Relaxed point defects in SrSc2O4 (Pnma)

Each is one defect in a periodic cell, named by the atoms that it adds and removes. Nearby atoms may have rearranged, and its site needn't be the most stable one. Unless it was free, the lattice is the bulk crystal's, which may come from another functional.

One interstitial Sc atom (O48Sc25Sr12, charge +3), loosely relaxed in r2SCAN:
85
Lattice="0 -9.5578 0 -9.6962 0 0 0 0 -11.2944" pbc="T T T"
O -8.508 -7.169 -11.071
O -8.491 -3.815 -11.099
O -8.491 -0.964 -11.099
O -5.713 -3.846 -10.56
O -5.713 -0.934 -10.559
O -5.556 -7.169 -10.457
Sc -0.709 -7.169 -10.095
Sc -0.759 -3.978 -10.084
Sc -4.151 -2.39 -10.086
Sc -0.759 -0.802 -10.084
Sc -4.145 -8.735 -10.021
Sc -4.145 -5.602 -10.02
Sr -7.305 -8.774 -9.57
Sr -7.306 -5.564 -9.57
O -2.829 -7.169 -9.516
O -2.844 -3.984 -9.537
O -2.845 -0.797 -9.537
O -0.158 -8.793 -8.862
O -0.158 -5.543 -8.862
Sr -7.389 -2.392 -8.879
O -0.232 -2.39 -8.814
O -5.058 -8.791 -8.135
O -5.058 -5.55 -8.135
O -5.05 -2.392 -8.088
O -7.667 -7.17 -7.468
Sr -2.438 -8.758 -7.386
Sr -2.438 -5.582 -7.386
Sr -2.5 -2.39 -7.426
O -7.681 -3.991 -7.24
O -7.681 -0.79 -7.241
Sc -8.997 -8.746 -6.869
Sc -5.608 -7.17 -6.867
Sc -8.997 -5.593 -6.869
Sc -5.538 -4.01 -6.776
Sc -5.538 -0.773 -6.777
Sc -9.169 -2.39 -6.708
O -0.712 -7.169 -6.489
O -0.755 -3.986 -6.461
O -0.756 -0.794 -6.462
O -3.688 -7.17 -5.91
O -3.658 -3.991 -5.881
O -3.658 -0.791 -5.881
O -5.935 -8.741 -5.427
O -5.936 -5.598 -5.428
O -5.912 -2.391 -5.394
O -8.982 -8.754 -4.803
O -8.983 -5.585 -4.803
O -9.025 -2.391 -4.713
Sc -4.038 -8.719 -4.477
Sc -4.038 -5.619 -4.477
Sc -4.014 -2.39 -4.473
Sc -0.658 -7.17 -4.408
Sc -0.742 -4.024 -4.402
Sc -0.741 -0.757 -4.403
Sr -7.241 -3.996 -4.004
Sr -7.241 -0.785 -4.003
Sr -7.196 -7.169 -3.941
O -2.011 -8.738 -3.815
O -2.012 -5.601 -3.816
O -1.997 -2.39 -3.755
O -4.58 -4.003 -3.259
O -4.579 -0.776 -3.259
O -4.613 -7.168 -3.179
O -9.547 -4.063 -2.464
O -9.547 -0.718 -2.464
O -9.444 -7.169 -2.427
O -6.893 -2.391 -1.943
O -6.822 -8.77 -1.835
O -6.823 -5.568 -1.835
Sr -2.336 -7.169 -1.722
Sr -2.359 -4.019 -1.725
Sr -2.359 -0.761 -1.724
Sc -5.345 -4.138 -1.44
Sc -9.254 -2.391 -1.427
Sc -5.344 -0.643 -1.44
Sc -8.898 -8.739 -1.215
Sc -5.542 -7.169 -1.237
Sc -8.898 -5.6 -1.216
O -4.155 -2.39 -0.89
O -4.1 -8.75 -0.817
O -4.099 -5.587 -0.817
O -1.189 -2.391 -0.263
O -1.058 -8.775 -0.215
O -1.057 -5.564 -0.215
Sc -6.997 -2.389 -0.034

One interstitial Sc atom (O48Sc25Sr12, charge +2, atomic moments summing to 0.9 μB), relaxed in r2SCAN:
85
Lattice="0 -9.5578 0 -9.6962 0 0 0 0 -11.2944" pbc="T T T"
O -8.518 -7.169 -11.063
O -8.513 -3.872 -11.074
O -8.512 -0.908 -11.071
O -5.685 -3.911 -10.558
O -5.683 -0.868 -10.558
O -5.569 -7.169 -10.47
Sc -0.724 -7.169 -10.095
Sc -0.766 -3.973 -10.085
Sc -4.189 -2.389 -10.086
Sc -0.765 -0.807 -10.085
Sc -4.165 -8.746 -10.037
Sc -4.164 -5.591 -10.036
Sr -7.314 -8.767 -9.559
Sr -7.314 -5.572 -9.56
O -2.835 -7.168 -9.517
O -2.852 -3.985 -9.529
O -2.853 -0.796 -9.528
O -0.174 -8.785 -8.853
O -0.173 -5.551 -8.853
Sr -7.369 -2.392 -8.875
O -0.22 -2.39 -8.808
O -5.067 -8.787 -8.129
O -5.067 -5.554 -8.129
O -5.059 -2.392 -8.088
O -7.672 -7.17 -7.458
Sr -2.448 -8.758 -7.403
Sr -2.447 -5.581 -7.403
Sr -2.504 -2.391 -7.437
O -7.684 -3.993 -7.248
O -7.684 -0.787 -7.25
Sc -9.01 -8.747 -6.873
Sc -5.607 -7.17 -6.868
Sc -9.009 -5.592 -6.873
Sc -5.544 -4.011 -6.778
Sc -5.545 -0.771 -6.778
Sc -9.165 -2.39 -6.726
O -0.72 -7.169 -6.488
O -0.757 -3.985 -6.461
O -0.757 -0.795 -6.461
O -3.691 -7.17 -5.915
O -3.665 -3.991 -5.891
O -3.665 -0.791 -5.891
O -5.937 -8.742 -5.425
O -5.937 -5.597 -5.425
O -5.919 -2.391 -5.394
O -8.974 -8.753 -4.81
O -8.974 -5.587 -4.81
O -9.014 -2.391 -4.728
Sc -4.034 -8.725 -4.473
Sc -4.034 -5.613 -4.473
Sc -4.021 -2.39 -4.468
Sc -0.651 -7.17 -4.405
Sc -0.725 -4.018 -4.391
Sc -0.725 -0.763 -4.39
Sr -7.237 -3.994 -3.981
Sr -7.237 -0.788 -3.98
Sr -7.194 -7.17 -3.924
O -2.005 -8.737 -3.831
O -2.005 -5.602 -3.831
O -2 -2.39 -3.79
O -4.557 -4.007 -3.259
O -4.557 -0.774 -3.259
O -4.61 -7.169 -3.192
O -9.538 -4.076 -2.469
O -9.535 -0.706 -2.468
O -9.447 -7.17 -2.432
O -6.836 -2.392 -1.992
O -6.822 -8.769 -1.831
O -6.822 -5.569 -1.832
Sr -2.331 -7.169 -1.735
Sr -2.338 -4.004 -1.735
Sr -2.338 -0.777 -1.733
Sc -5.355 -4.113 -1.428
Sc -9.18 -2.392 -1.386
Sc -5.354 -0.666 -1.427
Sc -8.904 -8.744 -1.21
Sc -5.528 -7.169 -1.247
Sc -8.904 -5.594 -1.21
O -4.146 -2.39 -0.876
O -4.083 -8.745 -0.831
O -4.084 -5.592 -0.831
O -1.075 -8.771 -0.213
O -1.075 -5.569 -0.214
O -1.193 -2.391 -0.228
Sc -7.03 -2.388 -0.029

O in place of one Sr atom (O49Sc24Sr11, charge -2), loosely relaxed in r2SCAN:
84
Lattice="0 -9.5578 0 -9.6962 0 0 0 0 -11.2944" pbc="T T T"
O -8.608 -7.132 -11.156
O -8.554 -3.987 -11.092
O -8.606 -0.855 -11.149
O -5.513 -7.132 -10.533
O -5.572 -3.996 -10.489
O -5.526 -0.857 -10.519
Sc -0.75 -7.209 -10.121
Sc -4.151 -5.596 -10.117
Sc -0.735 -3.993 -10.135
Sc -4.161 -2.401 -10.099
Sc -0.764 -0.797 -10.124
Sc -4.34 -8.776 -10.038
Sr -7.311 -5.719 -9.636
Sr -7.325 -2.198 -9.568
O -2.838 -7.167 -9.531
O -2.817 -3.999 -9.503
O -2.837 -0.833 -9.544
O -0.191 -5.601 -8.873
O -0.204 -2.397 -8.87
O -0.35 -8.79 -8.835
O -7.435 -7.683 -8.065
O -5.059 -5.603 -8.113
O -5.052 -2.411 -8.115
O -4.858 -8.827 -8.036
Sr -2.443 -8.782 -7.42
Sr -2.524 -5.602 -7.432
O -7.71 -4.011 -7.448
Sr -2.485 -2.391 -7.431
O -7.68 -0.907 -7.313
Sc -8.96 -8.813 -7.041
Sc -5.556 -7.23 -6.897
Sc -9.151 -5.477 -6.905
Sc -5.634 -4.007 -6.869
Sc -9.028 -2.391 -6.893
Sc -5.596 -0.814 -6.878
O -7.686 -7.001 -6.76
O -0.756 -7.146 -6.522
O -0.793 -3.974 -6.49
O -0.722 -0.828 -6.513
O -3.7 -7.181 -5.896
O -3.705 -3.994 -5.915
O -3.691 -0.836 -5.88
O -5.943 -8.8 -5.437
O -5.923 -5.56 -5.404
O -5.963 -2.42 -5.422
O -8.995 -8.789 -4.875
O -9.001 -5.557 -4.822
O -8.984 -2.418 -4.819
Sc -4.066 -8.785 -4.474
Sc -0.669 -7.19 -4.451
Sc -4.075 -5.583 -4.465
Sc -4.076 -2.408 -4.474
Sc -0.7 -3.989 -4.392
Sc -0.668 -0.794 -4.428
Sr -7.233 -7.187 -4.005
Sr -7.234 -0.808 -3.969
O -2.01 -8.774 -3.858
Sr -7.223 -4.002 -3.946
O -2.013 -5.591 -3.836
O -2.018 -2.401 -3.832
O -4.623 -7.188 -3.232
O -4.633 -3.994 -3.218
O -4.625 -0.812 -3.226
O -9.477 -7.193 -2.496
O -9.509 -3.993 -2.479
O -9.481 -0.8 -2.486
O -6.843 -8.777 -1.905
O -6.86 -5.584 -1.864
O -6.86 -2.404 -1.871
Sr -2.387 -3.996 -1.752
Sr -2.358 -7.193 -1.748
Sr -2.364 -0.804 -1.739
Sc -5.527 -7.194 -1.285
Sc -5.541 -3.99 -1.258
Sc -5.527 -0.8 -1.271
Sc -8.94 -5.602 -1.239
Sc -8.931 -2.393 -1.226
Sc -8.849 -8.773 -1.133
O -4.137 -8.779 -0.88
O -4.114 -5.575 -0.897
O -4.116 -2.415 -0.886
O -1.114 -8.774 -0.257
O -1.15 -5.576 -0.263
O -1.149 -2.425 -0.263

O in place of one Sr atom (O49Sc24Sr11, charge -4), loosely relaxed in r2SCAN:
84
Lattice="0 -9.5578 0 -9.6962 0 0 0 0 -11.2944" pbc="T T T"
O -8.632 -0.848 -11.173
O -8.609 -7.122 -11.137
O -8.554 -3.978 -11.077
O -5.487 -0.868 -10.582
O -5.53 -7.102 -10.514
O -5.577 -3.977 -10.492
Sc -0.768 -7.18 -10.124
Sc -4.158 -5.575 -10.099
Sc -0.716 -3.971 -10.113
Sc -4.169 -2.386 -10.123
Sc -0.777 -0.778 -10.129
Sc -4.414 -8.763 -9.976
O -2.827 -7.128 -9.567
Sr -7.329 -5.752 -9.537
O -2.816 -3.971 -9.519
Sr -7.34 -2.072 -9.527
O -2.844 -0.82 -9.548
O -0.315 -8.767 -8.862
O -0.21 -5.579 -8.878
O -0.19 -2.356 -8.866
O -7.081 -9.375 -8.482
O -5.04 -5.546 -8.122
O -5.096 -2.357 -8.132
O -4.668 -8.649 -7.973
Sr -2.332 -8.757 -7.369
Sr -2.512 -5.574 -7.435
O -7.712 -3.986 -7.433
Sr -2.548 -2.366 -7.429
Sc -8.575 -8.866 -7.318
O -7.65 -6.976 -7.267
Sc -5.748 -0.665 -7.041
Sc -5.573 -7.146 -6.891
Sc -9.078 -5.592 -6.874
Sc -5.662 -3.944 -6.856
Sc -9.11 -2.46 -6.816
O -7.739 -1.082 -6.579
O -0.801 -7.051 -6.488
O -0.822 -4.013 -6.468
O -0.811 -0.92 -6.481
O -3.687 -7.124 -5.851
O -3.702 -3.984 -5.903
O -3.739 -0.799 -5.884
O -5.969 -8.708 -5.467
O -5.953 -5.56 -5.411
O -5.928 -2.501 -5.366
O -9.019 -8.743 -4.85
O -8.989 -5.565 -4.79
O -9.061 -2.49 -4.717
Sc -4.087 -8.77 -4.52
Sc -0.662 -7.207 -4.463
Sc -4.082 -5.571 -4.455
Sc -4.095 -2.383 -4.486
Sc -0.67 -0.779 -4.456
Sc -0.735 -4.002 -4.385
Sr -7.26 -0.826 -4.107
Sr -7.248 -7.188 -3.979
O -2.032 -8.771 -3.866
Sr -7.232 -4.006 -3.916
O -2.04 -5.59 -3.79
O -2.043 -2.394 -3.805
O -4.648 -7.173 -3.222
O -4.638 -3.989 -3.2
O -4.647 -0.781 -3.237
O -9.494 -7.179 -2.461
O -9.503 -0.787 -2.474
O -9.535 -4.005 -2.441
O -6.856 -8.755 -1.897
O -6.868 -5.575 -1.85
O -6.872 -2.399 -1.869
Sr -2.369 -7.18 -1.754
Sr -2.375 -0.785 -1.761
Sr -2.386 -3.986 -1.746
Sc -5.527 -7.183 -1.273
Sc -5.547 -3.98 -1.256
Sc -5.542 -0.78 -1.315
Sc -8.943 -5.589 -1.213
Sc -8.945 -2.381 -1.238
Sc -8.865 -8.763 -1.137
O -4.15 -8.749 -0.875
O -4.118 -5.565 -0.887
O -4.111 -2.413 -0.912
O -1.13 -8.761 -0.264
O -1.153 -5.56 -0.251
O -1.161 -2.404 -0.256

O in place of one Sr atom (O49Sc24Sr11, charge -1, atomic moments summing to 0.9 μB), loosely relaxed in r2SCAN:
84
Lattice="0 -9.5578 0 -9.6962 0 0 0 0 -11.2944" pbc="T T T"
O -8.608 -7.129 -11.157
O -8.608 -0.854 -11.151
O -8.555 -3.987 -11.098
O -5.515 -7.13 -10.531
O -5.572 -3.994 -10.489
O -5.526 -0.853 -10.518
Sc -4.339 -8.773 -10.055
Sc -0.756 -7.21 -10.117
Sc -4.151 -5.595 -10.118
Sc -0.74 -3.991 -10.126
Sc -4.164 -2.401 -10.098
Sc -0.767 -0.795 -10.12
Sr -7.305 -5.707 -9.632
Sr -7.324 -2.192 -9.563
O -2.837 -7.168 -9.53
O -2.814 -3.998 -9.509
O -2.838 -0.827 -9.542
O -0.183 -5.604 -8.871
O -0.202 -2.396 -8.866
O -0.346 -8.79 -8.831
O -7.414 -7.71 -8.08
O -5.054 -5.602 -8.116
O -5.052 -2.406 -8.117
O -4.87 -8.817 -8.04
Sr -2.447 -8.785 -7.423
Sr -2.525 -5.6 -7.436
O -7.71 -4.015 -7.44
Sr -2.492 -2.392 -7.43
O -7.68 -0.91 -7.307
Sc -8.969 -8.831 -7.032
Sc -5.532 -7.219 -6.891
Sc -9.15 -5.472 -6.903
Sc -5.634 -4.005 -6.879
Sc -9.022 -2.394 -6.889
Sc -5.602 -0.817 -6.867
O -7.686 -7.021 -6.797
O -0.749 -7.153 -6.526
O -0.792 -3.977 -6.489
O -0.719 -0.827 -6.515
O -3.692 -7.181 -5.896
O -3.709 -3.997 -5.908
O -3.693 -0.834 -5.881
O -5.942 -8.792 -5.442
O -5.925 -5.562 -5.414
O -5.962 -2.421 -5.428
O -8.997 -8.79 -4.868
O -9.001 -5.56 -4.823
O -8.989 -2.42 -4.813
Sc -4.066 -8.786 -4.468
Sc -0.673 -7.193 -4.451
Sc -4.071 -5.585 -4.457
Sc -4.075 -2.405 -4.468
Sc -0.706 -3.988 -4.389
Sc -0.675 -0.795 -4.426
Sr -7.23 -7.19 -4
Sr -7.23 -0.809 -3.968
O -2.011 -8.774 -3.859
Sr -7.219 -3.998 -3.944
O -2.013 -5.594 -3.839
O -2.02 -2.4 -3.833
O -4.628 -7.187 -3.232
O -4.635 -3.994 -3.221
O -4.628 -0.812 -3.225
O -9.481 -7.193 -2.492
O -9.511 -3.993 -2.477
O -9.483 -0.797 -2.484
O -6.847 -8.775 -1.902
O -6.865 -5.586 -1.862
O -6.864 -2.402 -1.867
Sr -2.362 -7.195 -1.75
Sr -2.386 -3.995 -1.753
Sr -2.368 -0.801 -1.741
Sc -5.526 -7.19 -1.286
Sc -5.541 -3.99 -1.261
Sc -5.527 -0.799 -1.274
Sc -8.934 -5.597 -1.245
Sc -8.926 -2.395 -1.231
Sc -8.848 -8.773 -1.14
O -4.137 -8.778 -0.881
O -4.113 -5.573 -0.897
O -4.119 -2.415 -0.885
O -1.113 -8.774 -0.251
O -1.146 -5.577 -0.254
O -1.147 -2.421 -0.255

O in place of one Sr atom (O49Sc24Sr11, charge -3, atomic moments summing to 0.9 μB), loosely relaxed in r2SCAN:
84
Lattice="0 -9.5578 0 -9.6962 0 0 0 0 -11.2944" pbc="T T T"
O -8.617 -0.846 -11.169
O -8.604 -7.119 -11.141
O -8.556 -3.98 -11.087
O -5.498 -0.839 -10.553
O -5.527 -7.11 -10.516
O -5.573 -3.973 -10.489
Sc -0.759 -7.18 -10.117
Sc -4.158 -5.569 -10.099
Sc -0.728 -3.974 -10.125
Sc -4.164 -2.377 -10.116
Sc -0.76 -0.768 -10.12
Sc -4.341 -8.75 -10.025
O -2.827 -7.132 -9.552
Sr -7.327 -5.745 -9.556
Sr -7.326 -2.164 -9.572
O -2.819 -3.971 -9.506
O -2.836 -0.81 -9.534
O -0.206 -5.575 -8.875
O -0.19 -2.364 -8.867
O -0.331 -8.754 -8.835
O -7.233 -0.005 -8.322
O -5.046 -5.555 -8.119
O -5.08 -2.362 -8.123
O -4.782 -8.673 -8.024
Sr -2.401 -8.753 -7.391
Sr -2.494 -5.58 -7.425
O -7.71 -3.982 -7.438
Sr -2.538 -2.369 -7.423
O -7.667 -7.027 -7.298
Sc -8.799 -8.805 -7.111
Sc -5.685 -0.7 -6.964
Sc -5.588 -7.149 -6.884
Sc -9.053 -5.59 -6.886
Sc -5.648 -3.953 -6.862
Sc -9.127 -2.474 -6.861
O -7.737 -1.046 -6.649
O -0.741 -7.125 -6.509
O -0.811 -4.01 -6.478
O -0.783 -0.86 -6.505
O -3.687 -7.132 -5.869
O -3.704 -3.982 -5.908
O -3.727 -0.791 -5.889
O -5.958 -8.713 -5.447
O -5.96 -5.558 -5.416
O -5.927 -2.46 -5.387
O -8.998 -8.743 -4.882
O -8.99 -5.565 -4.805
O -9.046 -2.463 -4.763
Sc -4.079 -8.759 -4.498
Sc -0.668 -7.194 -4.452
Sc -4.081 -5.568 -4.465
Sc -4.089 -2.383 -4.48
Sc -0.677 -0.791 -4.453
Sc -0.721 -3.997 -4.39
Sr -7.256 -0.813 -4.073
Sr -7.239 -7.175 -3.971
O -2.018 -8.766 -3.862
Sr -7.231 -3.99 -3.937
O -2.03 -5.586 -3.814
O -2.031 -2.386 -3.82
O -4.636 -7.165 -3.224
O -4.634 -3.983 -3.209
O -4.638 -0.782 -3.234
O -9.485 -7.181 -2.479
O -9.525 -3.997 -2.461
O -9.49 -0.781 -2.49
O -6.85 -8.755 -1.902
O -6.865 -5.571 -1.861
O -6.866 -2.393 -1.874
Sr -2.362 -7.171 -1.749
Sr -2.387 -3.979 -1.746
Sr -2.366 -0.783 -1.749
Sc -5.525 -7.175 -1.272
Sc -5.546 -3.977 -1.257
Sc -5.536 -0.777 -1.302
Sc -8.94 -5.585 -1.218
Sc -8.942 -2.377 -1.237
Sc -8.857 -8.761 -1.136
O -4.136 -8.748 -0.885
O -4.117 -5.559 -0.886
O -4.115 -2.401 -0.902
O -1.121 -8.757 -0.255
O -1.151 -5.555 -0.258
O -1.154 -2.4 -0.262

O in place of one Sc atom (O49Sc23Sr12, charge +1, atomic moments summing to 1.7 μB), loosely relaxed in r2SCAN:
84
Lattice="0 -9.5578 0 -9.6962 0 0 0 0 -11.2944" pbc="T T T"
O -8.552 -6.989 -10.966
O -8.543 -3.996 -11.024
O -8.538 -1.056 -10.89
O -5.552 -7.173 -10.471
O -5.537 -4.001 -10.459
O -5.556 -0.816 -10.467
Sc -0.686 -7.094 -10.064
Sc -4.14 -5.591 -10.06
Sc -0.783 -3.999 -10.08
Sc -4.146 -2.402 -10.054
Sc -0.686 -0.91 -10.055
Sc -4.199 -8.773 -10.049
Sr -7.418 -8.782 -9.811
O -2.792 -7.204 -9.552
Sr -7.265 -5.575 -9.5
O -2.829 -3.997 -9.47
Sr -7.263 -2.441 -9.459
O -2.805 -0.79 -9.544
O -0.192 -8.773 -8.919
O -0.224 -5.564 -8.812
O -0.246 -2.446 -8.783
O -5.04 -8.768 -8.091
O -5.036 -5.584 -8.086
O -5.037 -2.397 -8.083
O -7.692 -7.164 -7.458
Sr -2.485 -8.764 -7.447
Sr -2.483 -5.568 -7.372
O -7.689 -3.986 -7.398
Sr -2.491 -2.402 -7.381
O -7.699 -0.812 -7.444
Sc -8.989 -8.758 -6.953
Sc -5.625 -7.182 -6.854
Sc -9.017 -5.569 -6.876
Sc -9.028 -2.4 -6.858
Sc -5.626 -0.791 -6.858
Sc -5.61 -3.991 -6.822
O -0.736 -7.174 -6.551
O -0.757 -0.79 -6.533
O -0.724 -3.975 -6.435
O -3.709 -7.178 -5.876
O -3.728 -3.982 -5.867
O -3.713 -0.795 -5.872
O -6.002 -8.763 -5.415
O -6 -5.587 -5.407
O -6 -2.384 -5.406
O -9.037 -8.772 -4.83
O -9.007 -5.588 -4.801
O -9.022 -2.312 -4.744
Sc -4.105 -8.761 -4.47
Sc -0.77 -7.171 -4.521
Sc -4.109 -2.397 -4.454
Sc -0.773 -0.762 -4.53
Sc -4.108 -5.573 -4.447
Sc -0.685 -3.974 -4.357
Sr -7.282 -7.176 -3.894
O -2.043 -5.563 -3.861
Sr -7.241 -3.979 -3.891
Sr -7.24 -0.773 -3.914
O -2.033 -8.757 -3.849
O -2.023 -2.365 -3.822
O -4.632 -7.176 -3.193
O -4.647 -3.982 -3.198
O -4.658 -0.798 -3.194
O -9.552 -6.938 -2.603
O -9.476 -3.956 -2.416
O -9.612 -0.624 -2.259
O -6.686 -8.768 -1.89
Sr -2.34 -7.165 -1.787
O -6.838 -5.581 -1.811
O -6.862 -2.388 -1.818
Sr -2.46 -0.87 -1.781
Sr -2.345 -4.008 -1.726
O -9.515 -8.985 -1.492
Sc -5.471 -7.133 -1.241
Sc -5.51 -3.997 -1.242
Sc -5.514 -0.854 -1.227
Sc -8.873 -5.589 -1.121
Sc -8.864 -2.433 -1.055
O -4.059 -8.772 -0.837
O -4.09 -5.578 -0.847
O -4.119 -2.42 -0.839
O -0.919 -8.91 -0.53
O -1.136 -5.588 -0.215
O -1.142 -2.427 -0.212

O in place of one Sc atom (O49Sc23Sr12, charge -1), loosely relaxed in r2SCAN:
84
Lattice="0 -9.5578 0 -9.6962 0 0 0 0 -11.2944" pbc="T T T"
O -8.544 -3.994 -11.027
O -8.574 -6.985 -10.944
O -8.558 -1.049 -10.904
O -5.543 -7.172 -10.469
O -5.54 -3.996 -10.463
O -5.549 -0.815 -10.464
Sc -0.697 -7.154 -10.093
Sc -4.143 -5.596 -10.068
Sc -0.772 -4.014 -10.092
Sc -4.152 -2.395 -10.063
Sc -0.701 -0.881 -10.072
Sc -4.18 -8.772 -10.04
Sr -7.427 -8.777 -9.887
O -2.815 -7.19 -9.496
Sr -7.281 -5.572 -9.519
O -2.832 -3.995 -9.477
Sr -7.268 -2.432 -9.471
O -2.826 -0.812 -9.477
O -0.178 -8.782 -8.871
O -0.251 -5.568 -8.815
O -0.245 -2.459 -8.789
O -5.045 -8.766 -8.081
O -5.052 -5.576 -8.084
O -5.053 -2.399 -8.081
O -7.687 -7.161 -7.465
Sr -2.478 -8.756 -7.415
Sr -2.479 -5.573 -7.382
O -7.686 -3.98 -7.412
Sr -2.492 -2.403 -7.397
O -7.693 -0.816 -7.448
Sc -8.977 -8.752 -6.948
Sc -9.026 -5.571 -6.891
Sc -9.033 -2.396 -6.874
Sc -5.628 -0.789 -6.854
Sc -5.632 -7.176 -6.849
Sc -5.612 -3.99 -6.817
O -0.717 -7.169 -6.521
O -0.752 -0.797 -6.53
O -0.728 -3.966 -6.445
O -3.721 -7.171 -5.892
O -3.726 -3.98 -5.885
O -3.712 -0.797 -5.888
O -5.999 -8.762 -5.408
O -5.989 -5.583 -5.399
O -5.993 -2.38 -5.397
O -9.004 -8.783 -4.828
O -8.96 -5.545 -4.844
O -8.996 -2.312 -4.761
Sc -4.093 -8.756 -4.459
Sc -4.087 -2.389 -4.454
Sc -0.758 -0.767 -4.52
Sc -0.695 -7.15 -4.444
Sc -4.085 -5.579 -4.449
Sc -0.655 -3.974 -4.364
O -2.026 -8.756 -3.899
O -2.022 -5.544 -3.883
Sr -7.222 -3.975 -3.881
Sr -7.227 -0.754 -3.859
Sr -7.274 -7.183 -3.83
O -2.011 -2.373 -3.846
O -4.567 -7.161 -3.204
O -4.627 -3.98 -3.205
O -4.593 -0.811 -3.207
O -9.525 -6.955 -2.597
O -9.469 -3.941 -2.429
O -9.614 -0.697 -2.333
O -6.657 -8.765 -1.858
Sr -2.291 -7.206 -1.762
O -6.827 -5.574 -1.814
O -6.848 -2.391 -1.82
O -0.131 -8.991 -1.71
Sr -2.338 -4.007 -1.739
Sr -2.423 -0.838 -1.747
Sc -5.476 -7.2 -1.268
Sc -5.519 -0.777 -1.256
Sc -8.897 -5.657 -1.169
Sc -5.492 -3.996 -1.247
Sc -8.856 -2.437 -1.061
O -4.059 -8.77 -0.818
O -4.075 -5.572 -0.841
O -4.096 -2.417 -0.835
O -1.208 -8.882 -0.192
O -1.146 -5.596 -0.227
O -1.14 -2.426 -0.224

O in place of one Sc atom (O49Sc23Sr12, charge -3), loosely relaxed in r2SCAN:
84
Lattice="0 -9.5578 0 -9.6962 0 0 0 0 -11.2944" pbc="T T T"
O -8.581 -7.164 -11.055
O -8.604 -3.988 -11.094
O -8.592 -0.782 -11.077
O -5.604 -7.142 -10.451
O -5.57 -3.983 -10.492
O -5.601 -0.8 -10.466
Sc -0.815 -7.169 -10.137
Sc -4.173 -5.575 -10.059
Sc -0.787 -3.976 -10.11
Sc -4.179 -2.365 -10.058
Sc -0.812 -0.78 -10.139
Sc -4.267 -8.753 -9.985
Sr -7.332 -2.441 -9.746
Sr -7.326 -5.556 -9.574
O -2.874 -7.158 -9.498
O -2.843 -3.972 -9.546
O -2.877 -0.784 -9.514
Sr -7.592 -8.709 -9.19
O -0.349 -8.756 -8.991
O -0.245 -5.567 -8.887
O -0.261 -2.377 -8.891
O -5.158 -8.748 -8.089
O -4.997 -5.521 -8.104
O -4.98 -2.403 -8.097
O -7.483 -1.202 -7.859
O -7.524 -6.888 -7.543
O -7.682 -3.966 -7.471
Sr -2.49 -5.532 -7.393
Sr -2.513 -2.397 -7.404
Sr -2.136 -8.744 -7.302
Sc -9.014 -5.644 -6.904
Sc -5.659 -3.954 -6.871
Sc -9.06 -2.307 -6.881
Sc -5.614 -7.117 -6.848
Sc -5.614 -0.765 -6.82
O -7.766 -0.398 -6.661
O -0.714 -3.951 -6.496
O -0.837 -6.947 -6.418
O -0.886 -1.007 -6.405
O -3.687 -7.127 -5.873
O -3.705 -3.959 -5.858
O -3.735 -0.776 -5.88
O -5.905 -8.669 -5.364
O -5.956 -5.533 -5.397
O -5.966 -2.386 -5.417
O -8.935 -5.547 -4.795
O -8.953 -2.408 -4.775
O -9.021 -8.732 -4.584
Sc -4.062 -8.723 -4.478
Sc -4.06 -5.557 -4.461
Sc -4.062 -2.366 -4.455
Sc -0.627 -7.18 -4.442
Sc -0.688 -3.965 -4.44
Sc -0.63 -0.739 -4.44
Sr -7.241 -0.75 -4.003
O -2.025 -8.746 -3.85
Sr -7.231 -7.156 -3.942
Sr -7.226 -3.965 -3.927
O -2.021 -5.536 -3.795
O -2.032 -2.389 -3.791
O -4.622 -7.141 -3.182
O -4.646 -3.958 -3.197
O -4.641 -0.775 -3.196
O -9.493 -3.979 -2.457
O -9.51 -7.126 -2.399
O -9.517 -0.81 -2.41
O -6.864 -8.745 -1.851
Sr -2.383 -7.157 -1.776
O -6.865 -5.561 -1.814
Sr -2.38 -3.972 -1.756
O -6.876 -2.383 -1.795
Sr -2.394 -0.778 -1.771
Sc -5.519 -3.975 -1.268
Sc -8.927 -8.75 -1.194
Sc -5.541 -7.169 -1.231
Sc -8.951 -5.573 -1.206
Sc -8.975 -2.374 -1.239
Sc -5.55 -0.772 -1.245
O -4.134 -5.569 -0.85
O -4.137 -2.372 -0.855
O -4.16 -8.746 -0.815
O -1.164 -8.748 -0.317
O -1.168 -5.56 -0.268
O -1.167 -2.39 -0.277
